Relaxed structures from a DFT study of the aqueous cleavage of the Sn-O bond of Sn(OH)2F-OSn(OH)3 (a cluster model of SnO2) by OH⁻; 3 further explicit waters, hydrolysis

They can include metastable forms and fragments. Learned potentials proposed many of the starting structures.

The reactants' complex (1 F, 12 H, 10 O and 2 Sn atoms, charge -1, singlet), relaxed in B3LYP-D4 in a continuum of water:
25
pbc="F F F"
O 1.067 -0.27 -1.65
Sn 0.253 -1.959 -0.855
O 1.334 -3.277 -1.97
O -1.47 -2.601 -1.65
O -1.034 -0.572 0.183
Sn -0.625 1.013 1.545
O 0.527 -0.358 2.521
O -0.153 2.628 2.684
F -2.253 0.462 2.608
O 1.208 1.45 0.301
O 1.013 -2.506 0.9
O -1.708 2.144 0.239
O -0.966 1.588 -2.372
H 1.821 -0.459 -2.232
H 2.257 -3.307 -1.674
H -1.296 -3.294 -2.308
H 1.366 0.038 2.806
H 0.354 2.361 3.466
H 1.199 2.357 -0.05
H 1.259 0.838 -0.502
H -1.795 -0.34 -0.375
H 0.855 -1.781 1.559
H -1.714 3.075 0.51
H -0.255 0.931 -2.224
H -1.245 1.838 -1.459

The products' complex (1 F, 12 H, 10 O and 2 Sn atoms, charge -1, singlet), relaxed in B3LYP-D4 in a continuum of water:
25
pbc="F F F"
O 1.409 -1.553 -0.184
Sn 0.97 -0.636 -1.986
O 0.325 0.225 -3.731
O -0.885 -1.376 -1.678
O 2.494 -1.652 -2.827
Sn -1.359 0.583 1.968
O 0.522 1.538 1.27
O -0.503 0.639 3.803
F -2.881 -0.607 2.591
O -2.245 2.361 2.377
O 1.428 1.142 -1.104
O -0.278 -1.332 1.678
O -1.97 0.585 0.052
H 2.306 -1.355 0.126
H 1.063 0.625 -4.217
H -1.436 -1.237 -2.465
H 1.273 1.418 1.874
H -0.043 -0.196 3.979
H 0.421 -1.397 0.91
H -2.76 2.665 1.614
H 2.548 -1.448 -3.775
H 1.232 1.89 -1.692
H -0.882 -2.085 1.569
H -1.613 -0.166 -0.471
H 0.864 1.369 0.322
